Relaxed crystal structures

PrRhGe (Pnma), relaxed in r2SCAN:
{"group": "Pnma", "cell": {"a": 7.274, "b": 4.522, "c": 7.416}, "sites": [["Pr", "4c", 0.0193, 0.25, 0.1941], ["Rh", "4c", 0.3177, 0.25, 0.9144], ["Ge", "4c", 0.1849, 0.25, 0.5896]]}
